Relaxed structures: MnRhCoGe

The amount of Ga in MnRhCoGe was varied, by putting it in place of one Co atom in cells of 32 and 16 atoms. In each cell the atoms and the lattice relaxed.

MnRhCoGe (F-43m), spin-polarized, relaxed in optB86b-vdW (VASP):
{"group": "F-43m", "cell": {"a": 5.897}, "sites": [["Co", "4c", 0.25, 0.25, 0.25], ["Ge", "4b", 0, 0, 0.5], ["Mn", "4a", 0, 0, 0], ["Rh", "4d", 0.25, 0.25, 0.75]]}

Ga substituting for Co in MnRhCoGe (F-43m), 12.5% Ga, spin-polarized, relaxed in r2SCAN (our DFT code):
{"group": "F-43m", "cell": {"a": 11.853}, "sites": [["Co", "4c", 0.25, 0.25, 0.25], ["Co", "24f", 0, 0, 0.2498], ["Ga", "4d", 0.25, 0.25, 0.75], ["Ge", "16e", 0.1199, 0.1199, 0.8801], ["Ge", "16e", 0.1253, 0.1253, 0.3747], ["Mn", "16e", 0.1235, 0.1235, 0.6235], ["Mn", "16e", 0.1263, 0.1263, 0.1263], ["Rh", "4a", 0, 0, 0], ["Rh", "4b", 0, 0, 0.5], ["Rh", "24g", 0.0015, 0.25, 0.75]]}

Ga substituting for Co in MnRhCoGe (F-43m), 12.5% Ga, spin-polarized, relaxed in PBEsol (our DFT code):
{"group": "F-43m", "cell": {"a": 11.762}, "sites": [["Co", "4c", 0.25, 0.25, 0.25], ["Co", "24f", 0, 0, 0.2498], ["Ga", "4d", 0.25, 0.25, 0.75], ["Ge", "16e", 0.1199, 0.1199, 0.8801], ["Ge", "16e", 0.1255, 0.1255, 0.3745], ["Mn", "16e", 0.1237, 0.1237, 0.6237], ["Mn", "16e", 0.1263, 0.1263, 0.1263], ["Rh", "4a", 0, 0, 0], ["Rh", "4b", 0, 0, 0.5], ["Rh", "24g", 0.0009, 0.25, 0.75]]}

Ga substituting for Co in MnRhCoGe (F-43m), 25% Ga, spin-polarized, relaxed in r2SCAN (our DFT code):
{"group": "P-43m", "cell": {"a": 5.966}, "sites": [["Co", "3d", 0, 0, 0.5], ["Ga", "1b", 0.5, 0.5, 0.5], ["Ge", "4e", 0.2396, 0.2396, 0.2396], ["Mn", "4e", 0.2489, 0.2489, 0.7511], ["Rh", "1a", 0, 0, 0], ["Rh", "3c", 0, 0.5, 0.5]]}

Ga substituting for Co in MnRhCoGe (F-43m), 25% Ga, spin-polarized, relaxed in PBEsol (our DFT code):
{"group": "P-43m", "cell": {"a": 5.915}, "sites": [["Co", "3d", 0, 0, 0.5], ["Ga", "1b", 0.5, 0.5, 0.5], ["Ge", "4e", 0.2403, 0.2403, 0.2403], ["Mn", "4e", 0.2501, 0.2501, 0.7499], ["Rh", "1a", 0, 0, 0], ["Rh", "3c", 0, 0.5, 0.5]]}

Ga substituting for Co in MnRhCoGe (F-43m), 25% Ga, spin-polarized, relaxed in optB86b-vdW (VASP):
{"group": "P-43m", "cell": {"a": 5.968}, "sites": [["Co", "3d", 0, 0, 0.5], ["Ga", "1b", 0.5, 0.5, 0.5], ["Ge", "4e", 0.2401, 0.2401, 0.2401], ["Mn", "4e", 0.2502, 0.2502, 0.7498], ["Rh", "1a", 0, 0, 0], ["Rh", "3c", 0, 0.5, 0.5]]}

Ga substituting for Co in MnRhCoGe (F-43m), 25% Ga, spin-polarized, relaxed in HSE06 (our DFT code):
{"group": "P-43m", "cell": {"a": 6.013}, "sites": [["Co", "3d", 0, 0, 0.5], ["Ga", "1b", 0.5, 0.5, 0.5], ["Ge", "4e", 0.2387, 0.2387, 0.2387], ["Mn", "4e", 0.2473, 0.2473, 0.7527], ["Rh", "1a", 0, 0, 0], ["Rh", "3c", 0, 0.5, 0.5]]}
